Relaxed structures: P6422 TaSi2(10-11) on Pnma Ca2Ge(001)

2 cells of TaSi2(10-11) on 2 of Ca2Ge(001), with [1-210] along [010]; the film is strained by +1.2% and −1.7% in the plane and +0.4% along its normal. The learned potential PET-MAD placed the film on the substrate, for up to three pairs of terminations. DFT then relaxed up to 6 Å on each side of the interface, with the rest of the substrate held and the rest of the film rigid, and the same atoms of each slab alone.

The interface (40 Ca, 20 Ge, 48 Si and 24 Ta atoms), relaxed in r2SCAN+rVV10:
132
Lattice="4.8228 0 0 0 15.2309 0 0 0 50.4" pbc="T T F"
Ca 3.617 3.532 7.412
Ca 3.617 11.148 7.412
Ge 1.203 1.95 8.071
Ca 1.197 6.615 8.07
Ge 1.203 9.566 8.071
Ca 1.197 14.23 8.07
Ca 3.615 1.082 9.573
Ca 3.615 8.698 9.573
Ge 3.609 5.694 9.696
Ge 3.609 13.31 9.696
Ca 1.204 3.701 10.462
Ca 1.204 11.317 10.462
Ca 1.208 7.516 11.741
Ca 1.208 15.131 11.741
Ge 3.617 1.931 12.421
Ge 3.617 9.546 12.421
Ca 3.617 4.983 12.662
Ca 3.617 12.598 12.662
Ca 1.206 2.633 14.035
Ca 1.206 10.248 14.035
Ge 1.206 5.685 14.276
Ge 1.206 13.3 14.276
Ca 3.617 0.141 14.953
Ca 3.617 7.756 14.953
Ca 3.617 3.948 16.243
Ca 3.617 11.564 16.243
Ge 1.206 1.877 16.92
Ge 1.206 9.493 16.92
Ca 1.206 6.44 17.161
Ca 1.206 14.056 17.161
Ca 3.617 1.175 18.534
Ca 3.617 8.79 18.534
Ge 3.617 5.738 18.775
Ge 3.617 13.354 18.775
Ca 1.206 3.667 19.452
Ca 1.206 11.283 19.452
Ca 1.206 7.475 20.742
Ca 1.206 15.09 20.742
Ge 3.617 1.931 21.419
Ge 3.617 9.546 21.419
Ca 3.617 4.983 21.66
Ca 3.617 12.598 21.66
Ca 1.206 2.633 23.033
Ca 1.206 10.248 23.033
Ge 1.206 5.685 23.274
Ge 1.206 13.3 23.274
Ca 3.629 0.172 23.906
Ca 3.609 7.762 23.98
Ca 3.653 11.537 25.12
Ca 3.572 3.82 25.202
Ge 1.28 9.271 25.811
Ge 1.115 1.952 25.883
Ca 1.215 14.29 26.134
Ca 1.187 6.298 26.347
Ge 3.723 13.313 27.628
Ca 3.464 1.14 27.705
Ca 3.744 8.87 27.797
Ca 1.229 11.436 27.853
Ge 3.408 5.001 28
Ca 1.051 3.467 28.605
Si 0.089 6.434 29.21
Si 3.578 11.666 29.615
Ta 2.417 6.417 30.2
Si 2.063 8.919 30.225
Ta 4.672 14.017 30.173
Si 4.613 1.337 30.299
Ta 3.468 3.568 30.75
Ta 1.002 11.085 30.893
Si 2.302 13.298 31.1
Ta 2.217 0.624 31.314
Si 0.057 5.596 31.412
Ta 4.593 8.18 31.36
Si 1.083 2.907 31.694
Si 3.423 10.403 31.838
Si 2.231 4.985 32.457
Si 2.158 7.493 32.532
Si 4.545 12.63 32.46
Si 4.595 15.115 32.51
Si 3.439 2.03 33.099
Si 0.997 9.625 33.156
Ta 4.687 4.215 33.641
Si 4.7 6.798 33.636
Ta 2.201 11.859 33.619
Si 2.299 14.425 33.579
Ta 1.032 1.362 34.218
Ta 3.426 8.962 34.239
Si 2.321 3.505 34.841
Ta 2.24 6.07 34.82
Si 4.699 11.132 34.847
Ta 4.651 13.694 34.812
Si 3.429 0.669 35.343
Si 1.017 8.285 35.343
Si 4.589 2.824 35.966
Si 4.591 5.34 36.005
Si 2.178 10.439 35.966
Si 2.18 12.955 36.005
Si 3.43 7.501 36.622
Si 1.019 15.117 36.622
Si 2.3 4.654 37.118
Si 4.711 12.27 37.118
Ta 2.238 2.088 37.152
Ta 4.649 9.704 37.152
Ta 1.022 6.815 37.734
Ta 3.433 14.43 37.734
Si 4.712 1.369 38.308
Ta 4.647 3.946 38.309
Si 2.301 8.984 38.308
Ta 2.236 11.561 38.309
Si 3.435 6.122 38.843
Si 1.024 13.737 38.843
Si 2.164 0.688 39.428
Si 4.575 8.303 39.428
Si 2.175 3.187 39.5
Si 4.587 10.803 39.5
Si 1.029 5.314 40.144
Si 3.44 12.93 40.144
Si 4.662 2.52 40.58
Ta 2.223 7.579 40.558
Si 2.251 10.136 40.58
Ta 4.635 15.195 40.558
Ta 3.389 4.697 41.269
Ta 0.978 12.312 41.269
Si 4.755 6.856 41.599
Si 2.344 14.472 41.599
Ta 2.234 1.762 41.769
Ta 4.646 9.377 41.769
Si 0.857 3.841 42.395
Si 3.268 11.457 42.395
Si 4.618 1.419 42.902
Si 2.207 9.034 42.902
Si 2.969 6.767 43.052
Si 0.557 14.383 43.052

The strained slab of P6422 TaSi2(10-11) alone (48 Si and 24 Ta atoms), relaxed in r2SCAN+rVV10:
72
Lattice="4.8228 0 0 0 15.2309 0 0 0 26.88" pbc="T T F"
Si 1.062 4.222 6.731
Si 3.473 11.837 6.731
Si 4.591 1.371 7.288
Si 2.18 8.986 7.288
Ta 2.321 6.451 7.35
Ta 4.733 14.067 7.35
Ta 3.442 3.601 7.899
Ta 1.031 11.216 7.899
Si 4.77 5.753 8.241
Si 2.358 13.368 8.241
Ta 2.22 0.671 8.422
Ta 4.632 8.287 8.422
Si 1.05 2.907 8.824
Si 3.462 10.522 8.824
Si 2.167 5.061 9.564
Si 2.184 7.564 9.618
Si 4.579 12.676 9.564
Si 4.595 15.18 9.618
Si 3.425 2.092 10.203
Si 1.014 9.708 10.203
Ta 4.653 4.295 10.705
Si 4.729 6.869 10.672
Ta 2.241 11.91 10.705
Si 2.318 14.484 10.672
Ta 1.033 1.414 11.333
Ta 3.444 9.029 11.333
Si 2.307 3.576 11.928
Ta 2.246 6.142 11.913
Si 4.718 11.192 11.928
Ta 4.657 13.758 11.913
Si 3.435 0.736 12.429
Si 1.023 8.351 12.429
Si 4.595 2.89 13.051
Si 4.597 5.406 13.09
Si 2.184 10.505 13.051
Si 2.186 13.021 13.09
Si 3.436 7.567 13.708
Si 1.024 15.183 13.708
Ta 2.244 2.154 14.238
Si 2.305 4.721 14.203
Ta 4.655 9.77 14.238
Si 4.717 12.336 14.203
Ta 1.028 6.881 14.82
Ta 3.439 14.496 14.82
Si 4.718 1.435 15.393
Ta 4.653 4.012 15.395
Si 2.307 9.051 15.393
Ta 2.242 11.627 15.395
Si 3.441 6.188 15.928
Si 1.03 13.803 15.928
Si 2.17 0.754 16.514
Si 4.581 8.369 16.514
Si 2.181 3.253 16.586
Si 4.593 10.869 16.586
Si 1.035 5.381 17.229
Si 3.446 12.996 17.229
Ta 4.641 0.03 17.644
Ta 2.229 7.645 17.644
Si 4.668 2.586 17.666
Si 2.257 10.202 17.666
Ta 3.395 4.763 18.354
Ta 0.984 12.378 18.354
Si 4.761 6.923 18.684
Si 2.349 14.538 18.684
Ta 2.24 1.828 18.854
Ta 4.651 9.443 18.854
Si 0.863 3.907 19.48
Si 3.274 11.523 19.48
Si 4.624 1.485 19.988
Si 2.213 9.101 19.988
Si 2.975 6.833 20.137
Si 0.563 14.449 20.137

The interface (40 Ca, 20 Ge, 48 Si and 24 Ta atoms), relaxed in r2SCAN+rVV10:
132
Lattice="4.8228 0 0 0 15.2309 0 0 0 50.4" pbc="T T F"
Ca 3.617 3.532 7.362
Ca 3.617 11.148 7.362
Ge 1.203 1.95 8.021
Ca 1.197 6.615 8.02
Ge 1.203 9.566 8.021
Ca 1.197 14.23 8.02
Ca 3.615 1.082 9.523
Ca 3.615 8.698 9.523
Ge 3.609 5.694 9.645
Ge 3.609 13.31 9.645
Ca 1.204 3.701 10.412
Ca 1.204 11.317 10.412
Ca 1.208 7.516 11.691
Ca 1.208 15.131 11.691
Ge 3.617 1.931 12.37
Ge 3.617 9.546 12.37
Ca 3.617 4.983 12.611
Ca 3.617 12.598 12.611
Ca 1.206 2.633 13.985
Ca 1.206 10.248 13.985
Ge 1.206 5.685 14.225
Ge 1.206 13.3 14.225
Ca 3.617 0.141 14.903
Ca 3.617 7.756 14.903
Ca 3.617 3.948 16.193
Ca 3.617 11.564 16.193
Ge 1.206 1.877 16.87
Ge 1.206 9.493 16.87
Ca 1.206 6.44 17.111
Ca 1.206 14.056 17.111
Ca 3.617 1.175 18.484
Ca 3.617 8.79 18.484
Ge 3.617 5.738 18.725
Ge 3.617 13.354 18.725
Ca 1.206 3.667 19.402
Ca 1.206 11.283 19.402
Ca 1.206 7.475 20.692
Ca 1.206 15.09 20.692
Ge 3.617 1.931 21.369
Ge 3.617 9.546 21.369
Ca 3.617 4.983 21.61
Ca 3.617 12.598 21.61
Ca 1.206 2.633 22.983
Ca 1.206 10.248 22.983
Ge 1.206 5.685 23.224
Ge 1.206 13.3 23.224
Ca 3.646 0.126 23.841
Ca 3.592 7.769 23.925
Ca 3.588 3.912 25.106
Ca 3.679 11.457 25.192
Ge 1.237 1.809 25.768
Ge 1.241 9.529 25.855
Ca 1.297 14.02 26.147
Ca 1.153 6.573 26.186
Ca 3.677 0.994 27.325
Ge 3.491 5.597 27.591
Ca 3.607 8.724 27.732
Ge 3.798 13.126 27.711
Ca 1.093 3.614 28.252
Ca 1.406 11.271 28.395
Si 0.041 6.312 29.409
Si 2.351 14.151 29.365
Si 1.075 8.659 29.905
Si 3.491 1.274 30.108
Ta 2.413 6.439 30.456
Ta 4.793 14.131 30.456
Si 4.442 11.628 30.606
Si 2.333 3.956 30.789
Ta 3.447 9.383 31.065
Ta 1.08 1.797 31.203
Ta 4.726 4.71 31.697
Si 4.811 7.282 31.742
Ta 2.187 12.366 31.692
Si 2.384 14.914 31.759
Si 1.036 10.111 32.082
Si 3.547 2.503 32.262
Si 4.638 0.315 32.84
Si 2.233 7.952 32.812
Si 4.588 13.048 32.849
Si 2.24 5.455 32.879
Si 1.08 3.303 33.521
Si 3.441 10.9 33.452
Ta 2.29 1.086 34.022
Si 4.766 6.123 33.988
Ta 4.704 8.706 33.994
Si 2.323 13.735 33.997
Ta 3.489 3.976 34.622
Ta 1.053 11.575 34.571
Si 4.762 1.805 35.214
Ta 2.29 6.854 35.178
Si 2.351 9.42 35.214
Ta 4.701 14.47 35.178
Si 1.066 4.653 35.709
Si 3.478 12.269 35.709
Si 2.227 2.499 36.331
Si 4.638 10.114 36.331
Si 4.64 7.598 36.37
Si 2.229 15.214 36.37
Si 3.479 5.437 36.988
Si 1.068 13.053 36.988
Si 4.76 0.668 37.484
Ta 4.698 3.235 37.518
Si 2.349 8.284 37.484
Ta 2.287 10.85 37.518
Ta 1.067 6.116 38.086
Ta 3.478 13.731 38.086
Ta 2.295 1.361 38.667
Si 2.348 3.973 38.654
Ta 4.707 8.976 38.667
Si 4.759 11.588 38.654
Si 3.457 6.799 39.219
Si 1.046 14.415 39.219
Si 4.633 2.112 39.837
Si 4.635 4.646 39.82
Si 2.222 9.728 39.837
Si 2.224 12.261 39.82
Si 1.061 7.567 40.53
Si 3.472 15.183 40.53
Si 2.369 2.813 40.786
Si 4.78 10.428 40.786
Ta 2.265 5.342 40.991
Ta 4.677 12.958 40.991
Ta 1.048 0.695 41.581
Ta 3.459 8.31 41.581
Ta 4.713 3.483 42.101
Si 4.629 6.044 42.136
Ta 2.301 11.099 42.101
Si 2.218 13.66 42.136
Si 3.498 1.047 42.76
Si 1.086 8.662 42.76
Si 2.277 3.138 43.106
Si 4.689 10.754 43.106

The strained slab of P6422 TaSi2(10-11) alone (48 Si and 24 Ta atoms), relaxed in r2SCAN+rVV10:
72
Lattice="4.8228 0 0 0 15.2309 0 0 0 26.88" pbc="T T F"
Si 4.758 6.769 6.603
Si 2.347 14.383 6.603
Si 3.522 1.306 7.076
Si 1.111 8.922 7.076
Si 2.219 4.042 7.629
Si 4.631 11.657 7.63
Ta 2.392 6.588 7.653
Ta 4.804 14.204 7.653
Ta 1.099 1.799 8.197
Ta 3.511 9.414 8.197
Ta 4.68 4.772 8.755
Ta 2.269 12.387 8.755
Si 0.037 7.335 8.91
Si 2.448 14.95 8.91
Si 3.517 2.55 9.23
Si 1.106 10.165 9.23
Si 4.666 0.371 9.914
Si 2.255 7.986 9.914
Si 2.25 5.464 9.955
Si 4.661 13.08 9.955
Si 1.071 3.328 10.552
Si 3.482 10.944 10.552
Ta 2.328 1.138 11.104
Si 4.773 6.153 11.097
Ta 4.739 8.754 11.104
Si 2.362 13.768 11.097
Ta 3.502 4.002 11.688
Ta 1.091 11.617 11.688
Si 4.784 1.844 12.306
Ta 2.312 6.893 12.271
Si 2.373 9.459 12.306
Ta 4.723 14.508 12.271
Si 1.088 4.692 12.802
Si 3.5 12.308 12.802
Si 2.249 2.538 13.424
Si 4.66 10.153 13.424
Si 2.251 0.022 13.463
Si 4.662 7.637 13.463
Si 3.501 5.476 14.081
Si 1.09 13.091 14.081
Si 4.782 0.707 14.577
Ta 4.72 3.273 14.611
Si 2.37 8.323 14.577
Ta 2.309 10.889 14.611
Ta 1.089 6.155 15.179
Ta 3.501 13.77 15.179
Si 2.37 4.011 15.747
Si 4.781 11.627 15.747
Ta 2.317 1.399 15.76
Ta 4.729 9.015 15.76
Si 3.479 6.838 16.312
Si 1.068 14.454 16.312
Si 4.655 2.151 16.93
Si 4.657 4.685 16.913
Si 2.244 9.767 16.93
Si 2.246 12.3 16.913
Si 1.083 7.606 17.622
Si 3.494 15.221 17.622
Si 2.39 2.852 17.879
Si 4.802 10.467 17.879
Ta 2.287 5.381 18.084
Ta 4.699 12.996 18.084
Ta 1.07 0.734 18.673
Ta 3.481 8.349 18.673
Ta 4.735 3.522 19.194
Si 4.651 6.083 19.229
Ta 2.323 11.137 19.194
Si 2.24 13.698 19.229
Si 3.519 1.085 19.853
Si 1.108 8.701 19.853
Si 2.299 3.177 20.2
Si 4.711 10.792 20.2

The interface (40 Ca, 20 Ge, 48 Si and 24 Ta atoms), relaxed in r2SCAN+rVV10:
132
Lattice="4.8228 0 0 0 15.2309 0 0 0 50.4" pbc="T T F"
Ca 3.617 3.532 7.45
Ca 3.617 11.148 7.45
Ge 1.203 1.95 8.109
Ca 1.197 6.615 8.108
Ge 1.203 9.566 8.109
Ca 1.197 14.23 8.108
Ca 3.615 1.082 9.611
Ca 3.615 8.698 9.611
Ge 3.609 5.694 9.733
Ge 3.609 13.31 9.733
Ca 1.204 3.701 10.5
Ca 1.204 11.317 10.5
Ca 1.208 7.516 11.779
Ca 1.208 15.131 11.779
Ge 3.617 1.931 12.459
Ge 3.617 9.546 12.459
Ca 3.617 4.983 12.7
Ca 3.617 12.598 12.7
Ca 1.206 2.633 14.073
Ca 1.206 10.248 14.073
Ge 1.206 5.685 14.314
Ge 1.206 13.3 14.314
Ca 3.617 0.141 14.991
Ca 3.617 7.756 14.991
Ca 3.617 3.948 16.281
Ca 3.617 11.564 16.281
Ge 1.206 1.877 16.958
Ge 1.206 9.493 16.958
Ca 1.206 6.44 17.199
Ca 1.206 14.056 17.199
Ca 3.617 1.175 18.572
Ca 3.617 8.79 18.572
Ge 3.617 5.738 18.813
Ge 3.617 13.354 18.813
Ca 1.206 3.667 19.49
Ca 1.206 11.283 19.49
Ca 1.206 7.475 20.78
Ca 1.206 15.09 20.78
Ge 3.617 1.931 21.457
Ge 3.617 9.546 21.457
Ca 3.617 4.983 21.698
Ca 3.617 12.598 21.698
Ca 1.206 2.633 23.071
Ca 1.206 10.248 23.071
Ge 1.206 5.685 23.312
Ge 1.206 13.3 23.312
Ca 3.591 0.152 23.994
Ca 3.65 7.741 24.009
Ca 3.641 11.431 25.147
Ca 3.582 3.789 25.298
Ge 1.346 9.234 25.758
Ge 1.093 1.856 25.876
Ca 1.308 6.334 26.319
Ca 1.089 14.213 26.343
Ge 3.507 13.065 27.688
Ca 3.328 1.015 27.902
Ca 4.041 8.506 27.857
Ca 1.321 11.177 27.884
Ge 3.657 5.336 27.955
Ca 1.103 3.499 28.365
Si 0.782 0.547 29.548
Si 2.127 6.22 29.582
Si 4.766 13.556 29.626
Si 1.908 8.618 29.72
Si 3.503 3.142 30.273
Si 0.89 10.818 30.523
Ta 4.648 5.457 30.791
Si 4.671 7.98 30.819
Ta 2.221 13.032 30.778
Si 2.374 0.308 31.14
Ta 3.336 10.124 31.425
Ta 1.043 2.483 31.452
Si 2.288 4.679 31.857
Ta 2.223 7.247 32.012
Si 4.612 12.306 32.031
Ta 4.676 14.852 31.997
Si 3.491 1.913 32.468
Si 0.949 9.413 32.534
Si 4.6 4.037 33.117
Si 4.576 6.521 33.149
Si 2.12 11.593 33.139
Si 2.163 14.077 33.192
Si 1.024 1.038 33.828
Si 3.41 8.652 33.807
Ta 2.232 3.252 34.299
Si 2.295 5.811 34.279
Ta 4.614 10.874 34.327
Si 4.712 13.436 34.3
Ta 3.427 0.349 34.911
Ta 1.009 7.961 34.931
Si 4.704 2.52 35.529
Ta 4.643 5.086 35.493
Si 2.293 10.135 35.529
Ta 2.232 12.701 35.493
Si 3.42 7.287 36.025
Si 1.009 14.902 36.025
Si 2.17 1.825 36.647
Si 4.581 9.441 36.647
Si 2.171 4.341 36.686
Si 4.582 11.957 36.686
Si 1.01 6.503 37.304
Si 3.421 14.118 37.304
Ta 4.642 1.097 37.794
Si 4.694 3.656 37.783
Ta 2.23 8.712 37.794
Si 2.282 11.271 37.783
Ta 3.428 5.822 38.387
Ta 1.016 13.437 38.387
Si 2.292 0.383 39.031
Ta 2.227 2.945 38.98
Si 4.703 7.998 39.031
Ta 4.638 10.561 38.98
Si 0.999 5.121 39.497
Si 3.41 12.736 39.497
Si 4.576 2.18 40.124
Si 2.179 7.274 40.1
Si 2.164 9.796 40.124
Si 4.591 14.89 40.1
Si 3.411 4.327 40.864
Si 1 11.943 40.864
Ta 4.636 6.56 41.265
Ta 2.224 14.175 41.265
Si 2.286 1.454 41.619
Si 4.697 9.069 41.619
Ta 1.003 3.641 41.816
Ta 3.415 11.256 41.816
Ta 4.691 0.776 42.343
Ta 2.279 8.391 42.343
Si 2.158 5.866 42.443
Si 4.569 13.481 42.443
Si 3.485 3.009 42.991
Si 1.074 10.624 42.991

The strained slab of P6422 TaSi2(10-11) alone (48 Si and 24 Ta atoms), relaxed in r2SCAN+rVV10:
72
Lattice="4.8228 0 0 0 15.2309 0 0 0 26.88" pbc="T T F"
Si 0.566 0.366 6.655
Si 2.977 7.982 6.655
Si 2.198 5.761 6.823
Si 4.61 13.376 6.823
Si 3.347 3.239 7.428
Si 0.935 10.854 7.428
Ta 4.63 5.43 7.98
Ta 2.218 13.045 7.98
Si 2.373 0.324 8.087
Si 4.785 7.94 8.087
Ta 0.987 2.469 8.497
Ta 3.398 10.084 8.497
Si 2.256 4.643 9.131
Si 4.667 12.258 9.131
Ta 2.23 7.213 9.188
Ta 4.641 14.829 9.188
Si 3.438 1.854 9.598
Si 1.026 9.469 9.598
Si 4.579 3.989 10.243
Si 2.167 11.604 10.243
Si 4.57 6.496 10.325
Si 2.159 14.111 10.325
Si 1.012 1.036 10.932
Si 3.424 8.651 10.932
Si 2.3 5.802 11.434
Si 4.712 13.417 11.434
Ta 2.243 3.233 11.462
Ta 4.654 10.848 11.462
Ta 3.426 0.35 12.053
Ta 1.014 7.965 12.053
Ta 4.652 5.073 12.639
Ta 2.24 12.688 12.639
Si 4.713 2.506 12.674
Si 2.301 10.122 12.674
Si 3.429 7.274 13.17
Si 1.017 14.889 13.17
Si 2.178 1.812 13.792
Si 2.18 4.328 13.831
Si 4.589 9.428 13.792
Si 4.591 11.944 13.831
Si 1.018 6.49 14.449
Si 3.43 14.105 14.449
Ta 4.65 1.084 14.94
Si 4.702 3.643 14.929
Ta 2.239 8.699 14.94
Si 2.291 11.258 14.929
Ta 3.436 5.809 15.532
Ta 1.025 13.424 15.532
Ta 2.236 2.932 16.125
Ta 4.647 10.548 16.125
Si 2.3 0.37 16.176
Si 4.712 7.985 16.176
Si 1.007 5.108 16.642
Si 3.418 12.723 16.642
Si 2.188 7.261 17.245
Si 4.599 14.877 17.245
Si 4.584 2.167 17.27
Si 2.173 9.782 17.27
Si 3.419 4.314 18.009
Si 1.008 11.93 18.009
Ta 4.644 6.547 18.41
Ta 2.233 14.162 18.41
Si 2.294 1.441 18.764
Si 4.706 9.056 18.764
Ta 1.012 3.627 18.961
Ta 3.423 11.243 18.961
Ta 4.699 0.763 19.488
Ta 2.288 8.378 19.488
Si 2.166 5.853 19.588
Si 4.577 13.468 19.588
Si 3.494 2.996 20.137
Si 1.082 10.611 20.137
